Relaxed surfaces of Mg2AsBrI6 (P-1)

Miller indices refer to the conventional cell with roughly a = 7.2 Å, b = 14.9 Å, c = 8.6 Å, alpha = 62.3°, beta = 90.0°, gamma = 103.9°. A slab's termination, or an adsorbate's site, needn't be the most stable one. Unless it was free, the lattice is the bulk crystal's, which may come from another functional.

A (001) slab (4 As, 4 Br, 24 I and 8 Mg atoms), relaxed in r2SCAN:
40
Lattice="7.1967 0 0 -3.5566 14.4883 0 0 0 24.7653" pbc="T T F"
I 1.271 6.235 7.147
I 1.186 2.104 7.185
I 4.843 4.044 7.196
I 4.868 8.272 7.169
I 1.237 10.457 7.235
I -2.419 12.406 7.25
Br 0.951 14.481 7.255
As 0.018 3.909 8.827
Mg 3.618 6.233 8.844
Mg 0.027 8.261 8.849
Mg 3.608 1.785 8.861
As 3.622 10.583 8.883
Mg 0.03 12.71 8.877
Br 2.694 0.014 10.496
I 6.07 2.092 10.475
I 2.404 4.047 10.477
I -1.216 6.221 10.526
I 2.373 8.256 10.544
I -1.208 10.438 10.526
I 2.456 12.371 10.539
I 1.263 2.058 14.221
I 4.853 4.094 14.239
I -2.376 12.432 14.226
I 1.288 14.365 14.239
I 1.232 6.267 14.288
I 4.763 8.222 14.291
Br 0.943 10.3 14.27
Mg 3.609 2.054 15.916
Mg 0.018 4.081 15.922
As 3.619 6.405 15.939
Mg 0.028 8.53 15.904
Mg 0.05 12.093 15.888
As 3.655 14.22 15.883
Br -0.871 10.322 17.51
I 2.499 12.397 17.516
I -1.157 14.346 17.531
I 5.966 2.042 17.596
I 2.366 4.08 17.618
I -1.207 6.271 17.569
I 2.451 8.211 17.58

A (134) slab (12 As, 12 Br, 72 I and 24 Mg atoms), relaxed in r2SCAN with the first 60 atoms held:
120
Lattice="12.9884 0 0 -4.5902 28.7297 0 0 0 30.2072" pbc="T T F"
Mg 2.389 2.63 12.969
I 5.398 3.027 13.017
Br 4.101 10.927 12.985
I 3.509 15.317 12.977
I 2.239 23.576 12.995
As -1.516 27.23 13.018
I 1.587 27.653 13.025
I -0.857 6.244 13.138
I 4.802 7.026 13.061
Mg -0.011 18.958 13.084
I 2.971 19.421 13.066
I 9.373 22.579 13.133
Mg -0.634 23.043 13.115
Br -0.156 2.344 13.214
I -1.453 10.244 13.182
Mg 1.556 10.641 13.23
I -2.232 14.347 13.174
As 0.87 14.77 13.181
I -2.884 18.424 13.204
I -4.154 26.683 13.221
Mg 4.361 9.265 14.937
I 5.481 21.953 14.946
I 8.801 1.481 14.963
As 5.047 5.135 14.987
I 8.15 5.558 14.994
I 7.371 9.662 14.985
I 6.774 13.661 15.029
Br 6.074 17.562 14.953
I 4.943 26.056 15.034
I 2.947 0.485 15.102
Mg 5.929 0.948 15.084
I 1.116 12.879 15.107
I -0.259 20.982 15.142
As 2.843 21.405 15.149
Mg 1.961 25.593 15.052
I 2.409 4.588 15.19
Br 1.816 8.979 15.183
I 0.519 16.879 15.151
Mg 3.529 17.276 15.199
I -0.911 25.06 15.173
I 10.774 8.116 16.932
Mg 6.334 15.9 16.906
Br 8.047 24.197 16.922
I 7.454 28.588 16.915
Mg 8.524 3.498 17.021
I 11.506 3.962 17.003
As 7.02 11.771 16.955
I 10.122 12.193 16.962
I 9.343 16.297 16.954
I 8.747 20.297 16.998
I 5.652 2.965 17.141
I 4.92 7.12 17.07
Mg 7.901 7.583 17.052
I 3.088 19.514 17.075
I 2.492 23.514 17.119
I 1.713 27.618 17.111
As 4.816 28.04 17.118
I 4.381 11.223 17.159
Br 3.789 15.614 17.151
Mg 5.501 23.911 17.167
I 4.905 27.641 7.721
I 12.29 1.94 9.007
I 9.174 22.387 9.059
Br 8.766 26.338 9.128
I -0.944 6.147 9.166
I 11.083 10.241 9.204
I 9.699 18.327 9.166
I 10.188 14.264 9.333
Mg 6.346 26.417 9.62
As 9.842 1.405 9.667
Br 2.106 4.209 10.95
I 1.574 8.696 10.955
I 0.372 16.937 10.995
As 9.296 20.421 10.962
Mg 8.881 24.535 11.032
I 2.842 0.391 11.091
As -0.988 8.146 11.05
Mg -1.718 12.333 11.089
I 1.1 12.798 11.071
Mg -2.389 16.418 11.11
I -0.356 21.003 11.087
Br 6.24 24.446 11.133
I -1.123 25.108 11.063
I 9.527 3.565 11.254
I 6.756 20.027 11.278
Mg -0.422 4.127 11.351
I 5.64 28.424 11.596
I -2.198 26.752 18.604
I -0.881 19 18.728
As 8.945 18.365 18.831
Mg 8.328 22.52 18.843
I -1.643 22.863 18.831
I 1.131 6.49 18.868
Mg 10.223 10.046 19.038
I 6.929 13.77 19.013
I 5.047 26.13 19.041
I 9.019 1.413 19.069
Br 1.671 2.03 19.089
Mg 12.026 1.986 19.116
I 8.244 5.526 19.05
I 7.462 9.573 19.118
I 6.334 17.893 19.088
As 11.579 6.088 19.174
Mg 10.045 14.071 19.162
I -0.134 14.83 19.202
Br 5.804 22.294 19.171
Mg -3.082 28.648 20.415
Mg -0.89 16.997 20.645
As -1.933 24.987 20.778
Br 12.107 0.15 21.015
I 11.158 8.149 20.983
I 10.364 12.016 21.025
I 8.82 20.414 21.033
Mg -1.364 20.786 20.981
I 11.697 4.12 21.077
I 9.491 16.19 21.14
I 8.502 24.547 21.108
I -1.815 27.292 22.519
I -0.222 18.758 22.645
I -0.95 22.949 22.715

A (011) slab (4 As, 4 Br, 24 I and 8 Mg atoms), relaxed in r2SCAN with the first 23 atoms held:
40
Lattice="7.1967 0 0 -3.56 12.491 0 0 0 32.2101" pbc="T T F"
I 1.226 8.242 11.776
Mg 0.022 11.028 11.843
Br 2.688 0.929 12.159
I 4.855 6.415 12.951
As 3.613 9.287 13.065
I 2.441 11.697 13.415
I 1.266 4.715 14.082
Mg 0.02 7.346 14.349
I -1.219 10.094 14.498
I 4.852 2.924 15.332
Mg 3.613 5.672 15.481
I 2.367 8.303 15.748
I 1.192 1.322 16.414
As 0.02 3.731 16.765
I -1.222 6.603 16.878
Br 0.945 12.09 17.67
Mg 3.611 1.99 17.987
I 2.407 4.776 18.054
I -2.438 10.397 18.852
I 6.068 3.148 19.149
I 1.222 8.769 19.948
Mg 0.019 11.555 20.015
Br 2.684 1.456 20.331
I 4.848 2.318 7.246
I 1.132 0.752 8.257
As -0.01 3.039 8.711
Br 0.922 11.597 9.517
Mg 3.59 1.539 9.788
I 2.362 4.182 9.897
I -2.43 9.85 10.68
I 6.085 2.643 11.031
I 4.962 6.936 20.996
As 3.595 9.882 21.19
I 2.466 12.275 21.526
I 1.437 5.211 22.59
I -1.232 10.604 22.648
Mg -0.022 7.702 22.688
Mg 3.566 6.698 23.386
I 2.179 9.016 24.018
I -1.487 6.863 25.037
